Relaxed point defects in Sb8Se9S3 (P-1)

Each is one defect in a periodic cell, named by the atoms that it adds and removes. Nearby atoms may have rearranged, and its site needn't be the most stable one. Unless it was free, the lattice is the bulk crystal's, which may come from another functional.

As in place of one S atom (AsS11Sb32Se36, charge -1), relaxed in r2SCAN+rVV10:
80
Lattice="3.9864 -0.0752 11.9269 7.8904 11.5431 -0.0121 -7.9058 11.5371 0.0012" pbc="T T T"
Sb -4.983 9.559 0.319
Sb -0.996 9.615 0.347
Sb 2.944 9.638 0.33
Sb -0.964 21.093 0.347
S 2.953 4.397 0.537
S 2.955 15.894 0.545
Se -0.978 4.239 0.6
Se -1.005 15.752 0.629
S -6.915 10.796 1.399
As 0.969 10.984 1.536
Sb -3.04 6.074 1.62
Se -3.028 10.923 1.555
Se 4.969 10.93 1.552
Sb -3.041 17.615 1.636
Sb 0.984 6.277 1.738
Sb 0.981 17.711 1.711
Se -1.039 7.991 2.457
Se 2.96 8.015 2.492
Se -1.022 19.495 2.45
Se 2.945 19.518 2.469
Se 0.991 2.167 3.428
Se 0.979 13.728 3.499
Se -2.939 13.755 3.462
Se 4.966 13.774 3.467
Sb -4.895 11.933 4.208
Sb 2.979 11.939 4.212
Sb 6.872 11.889 4.244
Sb -0.988 11.864 4.257
Se -0.975 5.133 4.414
Se 2.97 5.098 4.447
Se -0.986 16.672 4.417
Se 2.955 16.64 4.469
Se 1.014 10.049 5.334
Se 0.99 21.545 5.337
S -2.959 10.154 5.419
S 4.941 10.168 5.413
Sb 0.979 3.729 5.584
Sb -2.953 15.296 5.633
Sb 0.968 15.306 5.647
Sb 4.95 15.302 5.66
Sb -0.978 7.715 6.266
Sb 6.913 7.736 6.274
Sb 2.996 7.76 6.33
Sb 2.99 19.32 6.306
S -0.981 12.881 6.514
S 6.917 12.895 6.491
Se 2.969 1.488 6.571
Se 2.964 13.054 6.584
Se 1.005 6.397 7.482
Se 4.946 6.369 7.516
Se 4.954 17.925 7.495
Se 0.999 17.96 7.479
Sb 0.961 11.122 7.716
Sb 8.872 11.098 7.7
Sb -2.915 11.173 7.663
Sb 4.97 11.181 7.657
Se -0.992 9.286 8.433
Se 6.895 9.289 8.438
Se 2.98 9.341 8.473
Se 2.977 20.875 8.467
Se 1.028 3.414 9.386
Se 4.999 3.487 9.418
Se 1.013 14.951 9.392
Se 5.001 14.953 9.409
Sb 3.057 16.662 10.136
Sb 2.968 5.287 10.178
Sb 6.935 16.76 10.189
Sb 7.043 5.383 10.251
Se -0.952 12.053 10.381
Se 6.963 12.061 10.38
S 2.976 12.166 10.526
S 10.892 12.181 10.511
S 1.016 6.996 11.32
Se 4.962 7.199 11.263
S 1.025 18.547 11.337
Se 4.962 18.684 11.266
Sb 4.942 1.927 11.521
Sb 1.048 13.446 11.584
Sb 8.96 13.463 11.573
Sb 4.942 13.174 11.772

As in place of one S atom (AsS11Sb32Se36, charge +1), loosely relaxed in r2SCAN+rVV10:
80
Lattice="3.9864 -0.0752 11.9269 7.8904 11.5431 -0.0121 -7.9058 11.5371 0.0012" pbc="T T T"
Sb -0.888 9.41 0.335
Sb -4.919 9.564 0.294
Sb -0.882 21.142 0.303
S 2.924 15.851 0.48
Se -0.969 4.174 0.601
S 2.99 4.402 0.552
Se -1.044 15.867 0.663
S -6.844 10.809 1.386
Se -2.941 10.868 1.535
Se 5.041 10.935 1.529
Sb -2.963 17.572 1.498
Sb -3.087 6.027 1.658
Sb 0.994 17.826 1.749
Sb 0.948 6.25 1.763
As 1.298 10.357 1.787
Se -1.005 19.539 2.419
Se -1.144 7.87 2.463
Se 2.991 19.538 2.477
Se 2.476 8.365 2.58
Se 0.975 2.144 3.422
Se 0.959 13.66 3.414
Se -2.956 13.735 3.457
Se 4.947 13.747 3.451
Sb -4.912 11.91 4.205
Sb 2.973 11.934 4.246
Sb -1.056 11.854 4.285
Sb 6.879 11.882 4.261
Se -1.009 5.119 4.407
Se 2.943 5.144 4.37
Se 2.937 16.622 4.442
Se -1.015 16.683 4.358
Se 0.975 21.535 5.342
Se 0.985 10.025 5.398
S -2.982 10.144 5.429
S 4.922 10.134 5.441
Sb 0.978 3.753 5.55
Sb 0.934 15.254 5.557
Sb 4.919 15.276 5.626
Sb -2.992 15.363 5.586
Sb -1 7.706 6.311
Sb 6.889 7.741 6.297
Sb 2.971 19.278 6.334
Sb 2.967 7.802 6.351
S -1.005 12.884 6.514
S 6.913 12.902 6.491
Se 2.95 1.47 6.568
Se 2.932 13.056 6.597
Se 0.992 6.38 7.481
Se 4.922 6.356 7.508
Se 0.976 17.906 7.466
Se 4.924 17.882 7.528
Sb 0.919 11.135 7.748
Sb 8.867 11.125 7.678
Sb -2.961 11.163 7.668
Sb 4.943 11.158 7.673
Se 6.878 9.289 8.45
Se -1.02 9.279 8.459
Se 2.955 9.347 8.51
Se 2.95 20.872 8.471
Se 1.035 3.406 9.382
Se 5.037 3.413 9.432
Se 4.941 14.98 9.439
Se 1.052 14.922 9.465
Sb 2.927 16.843 10.14
Sb 3.061 5.243 10.161
Sb -0.87 16.757 10.183
Sb 7.035 16.875 10.198
Se -0.894 12.026 10.395
Se 6.911 12.114 10.417
S 3.058 0.662 10.558
S 3.057 12.111 10.696
S 1.057 18.544 11.226
S 1.015 6.946 11.329
Se 4.946 7.146 11.277
Se 4.996 18.705 11.252
Sb 5.01 1.865 11.592
Sb 4.957 13.572 11.59
Sb 9.069 13.584 11.614
Sb 1.068 13.301 11.7
Sb 7.158 9.845 11.905

As in place of one S atom (AsS11Sb32Se36, charge +3), loosely relaxed in r2SCAN+rVV10:
80
Lattice="3.9864 -0.0752 11.9269 7.8904 11.5431 -0.0121 -7.9058 11.5371 0.0012" pbc="T T T"
Sb 2.735 9.44 0.332
Sb -1.041 20.969 0.333
Sb -4.998 9.473 0.365
Sb -1.081 9.586 0.39
Se -1.045 4.281 0.647
S 2.861 4.366 0.586
S 2.917 15.913 0.571
Se -1.072 15.767 0.673
S 0.885 10.803 1.401
S 0.888 22.265 1.384
Se 4.878 10.824 1.57
Se -3.079 10.929 1.594
Sb -3.116 6.095 1.697
Sb -3.13 17.591 1.7
Sb 0.883 6.238 1.786
Sb 0.892 17.698 1.773
Se -1.106 8.002 2.505
Sb 6.843 12.552 2.483
Se -1.102 19.45 2.489
Se 2.874 19.517 2.545
Se 2.88 7.998 2.552
Se 4.833 14.049 3.377
Se 1.08 13.713 3.502
Se -2.859 13.761 3.526
Se 0.949 2.152 3.973
Sb 3.117 12.051 4.23
Sb -4.694 11.891 4.287
Sb -0.894 11.884 4.26
Se 2.976 5.063 4.501
Se -0.866 5.274 4.468
Se -0.904 16.593 4.49
Se 3.046 16.652 4.571
As 7.299 12.013 5.03
Se 0.914 21.667 5.25
Se 1.108 10.058 5.384
S -2.91 10.218 5.444
S 5.066 9.905 5.46
Sb 1.047 15.219 5.745
Sb -2.927 15.284 5.728
Sb 5.099 15.497 5.757
Sb 1 4.246 6.019
Sb 3.198 7.93 6.22
Sb 6.992 7.579 6.262
Sb -0.901 7.967 6.284
Sb 2.999 19.16 6.32
S -0.9 12.889 6.54
Se 3.142 13.033 6.626
Se 3.031 1.453 6.652
Se 4.995 6.372 7.496
Se 1.066 6.597 7.514
Se 5.003 17.955 7.503
Se 1.089 17.833 7.556
Sb 5.101 10.903 7.686
Sb 1.057 11.229 7.732
Sb -2.857 11.3 7.694
Sb 8.983 10.93 7.802
Se 7.03 9.103 8.506
Se 3.089 9.348 8.494
Se -0.921 9.365 8.498
Se 3.023 20.85 8.471
Se 0.964 3.452 9.424
Se 4.915 3.465 9.433
Se 0.939 14.951 9.459
Se 4.931 14.992 9.474
Sb 2.903 5.222 10.201
Sb 2.909 16.726 10.207
Sb 6.95 5.311 10.288
Sb 6.908 16.884 10.285
Se -1.01 12.04 10.419
Se 6.872 12.034 10.379
S 10.803 12.141 10.472
S 2.918 12.161 10.559
Se 4.919 7.265 11.336
Se 4.903 18.706 11.327
S 0.929 7.063 11.398
S 0.928 18.555 11.405
Sb 4.861 1.865 11.519
Sb 8.857 13.382 11.533
Sb 0.975 13.402 11.65
Sb 4.872 13.388 11.595

As in place of one S atom (AsS11Sb32Se36, atomic moments summing to 0.5 μB), relaxed in r2SCAN+rVV10:
80
Lattice="3.9864 -0.0752 11.9269 7.8904 11.5431 -0.0121 -7.9058 11.5371 0.0012" pbc="T T T"
Sb 2.985 9.675 0.23
Sb -4.988 9.577 0.302
Sb -1.023 9.656 0.286
Sb -0.951 21.091 0.326
S 2.957 4.414 0.55
S 2.931 15.872 0.53
Se -0.979 4.236 0.608
Se -0.99 15.758 0.618
S -6.91 10.805 1.392
Se 4.968 10.92 1.528
As 0.993 10.814 1.621
Se -3.021 10.92 1.552
Sb -3.044 17.67 1.643
Sb -2.992 6.119 1.655
Sb 1 6.245 1.708
Sb 0.997 17.751 1.729
Se -1.034 7.999 2.415
Se 2.95 8.035 2.435
Se -1.017 19.523 2.458
Se 2.963 19.539 2.47
Se 0.985 2.136 3.433
Se -2.937 13.735 3.466
Se 0.977 13.686 3.463
Se 4.968 13.733 3.454
Sb -4.894 11.91 4.225
Sb 2.996 11.914 4.224
Sb -1.018 11.853 4.28
Sb 6.89 11.852 4.252
Se -0.989 5.12 4.393
Se 2.964 5.089 4.427
Se 2.957 16.621 4.439
Se -0.987 16.656 4.394
Se 1.002 10.004 5.359
S -2.963 10.143 5.43
S 4.936 10.136 5.43
Se 1 21.526 5.35
Sb 0.976 3.717 5.571
Sb -2.958 15.304 5.625
Sb 0.967 15.271 5.604
Sb 4.947 15.291 5.617
Sb -0.989 7.696 6.293
Sb 6.919 7.722 6.285
Sb 2.993 7.759 6.334
Sb 2.991 19.288 6.335
S -0.98 12.87 6.523
S 6.925 12.864 6.491
Se 2.962 1.476 6.578
Se 2.957 13.021 6.585
Se 1.003 6.378 7.477
Se 4.951 6.351 7.51
Se 0.999 17.921 7.477
Se 4.946 17.879 7.523
Sb 0.957 11.108 7.721
Sb 8.861 11.092 7.709
Sb -2.92 11.154 7.676
Sb 4.972 11.16 7.669
Se -1.001 9.266 8.452
Se 2.98 9.328 8.481
Se 6.895 9.271 8.45
Se 2.977 20.86 8.479
Se 1.026 3.408 9.401
Se 5.011 3.456 9.436
Se 1.022 14.95 9.413
Se 4.967 14.972 9.421
Sb 3 5.248 10.166
Sb 6.995 5.333 10.226
Sb 2.956 16.781 10.172
Sb 7.015 16.843 10.227
Se -0.951 12.048 10.388
Se 6.946 12.07 10.425
S 10.904 12.177 10.515
S 2.99 12.17 10.603
Se 4.965 7.17 11.237
S 0.999 6.978 11.314
S 1.054 18.549 11.315
Se 4.972 18.704 11.27
Sb 4.946 1.886 11.562
Sb 1.032 13.442 11.612
Sb 4.94 13.534 11.589
Sb 8.975 13.459 11.594

As in place of one S atom (AsS11Sb32Se36, charge +2, atomic moments summing to 0.6 μB), loosely relaxed in r2SCAN+rVV10:
80
Lattice="3.9864 -0.0752 11.9269 7.8904 11.5431 -0.0121 -7.9058 11.5371 0.0012" pbc="T T T"
Sb -4.945 9.558 0.305
Sb 2.923 9.587 0.327
Sb -0.982 21.11 0.343
Sb -0.935 9.567 0.364
S 2.977 4.356 0.546
S 2.97 15.939 0.55
Se -0.975 4.231 0.628
Se -0.979 15.782 0.613
S -6.907 10.796 1.378
S 0.998 10.827 1.417
Se -2.969 10.931 1.527
Sb -3.022 6.115 1.645
Se 4.909 10.922 1.556
Sb 0.996 6.23 1.731
Sb -3.028 17.659 1.658
Sb 0.986 17.755 1.722
Se -1.004 7.994 2.472
Se 2.97 8.006 2.507
Se -1.034 19.509 2.459
Se 2.961 19.547 2.476
Se 1.142 2.349 3.299
Se 4.999 13.888 3.434
Se -2.894 13.689 3.5
Se 1.044 13.672 3.507
Sb 7.116 12.181 3.693
Sb -4.773 11.829 4.206
Sb -0.884 11.807 4.254
Se -0.975 5.234 4.367
Sb 3.131 12.06 4.371
Se 2.945 16.601 4.449
Se 2.994 5.111 4.497
Se -1.025 16.612 4.459
Se 0.95 21.319 5.202
Se 1.09 10.057 5.382
S -3.007 10.161 5.4
Sb 0.945 3.829 5.537
S 5.302 10.703 5.73
Sb -2.961 15.207 5.692
Sb 0.984 15.247 5.681
Sb 4.984 15.479 5.708
Sb -0.986 7.773 6.244
Sb 2.917 19.367 6.199
Sb 6.841 7.594 6.255
As 6.619 12.486 6.301
Sb 3.046 7.644 6.352
Se 2.821 1.406 6.544
S -0.969 12.833 6.515
Se 2.989 13.14 6.743
Se 1 6.392 7.438
Se 0.971 17.957 7.438
Sb 8.669 10.909 7.528
Se 4.968 17.926 7.46
Se 4.911 6.238 7.589
Sb -3.062 11.182 7.668
Sb 0.816 11.174 7.727
Sb 4.701 11.003 8.194
Se -1.081 9.311 8.427
Se 2.93 20.838 8.433
Se 6.813 9.152 8.505
Se 2.843 9.202 8.572
Se 1.029 3.419 9.392
Se 5.004 3.44 9.44
Se 1.031 14.972 9.398
Se 5.023 15.016 9.444
Sb 3.005 5.214 10.182
Sb 2.994 16.788 10.177
Sb 7.019 16.864 10.233
Sb 7.02 5.319 10.254
Se 6.985 12.046 10.385
Se -0.937 12.053 10.392
S 3.039 12.177 10.546
S 10.896 12.152 10.507
S 1.041 7.058 11.347
Se 4.977 7.181 11.278
S 1.019 18.57 11.337
Se 4.969 18.729 11.272
Sb 4.934 1.887 11.559
Sb 8.98 13.426 11.577
Sb 1.041 13.454 11.583
Sb 4.982 13.451 11.575
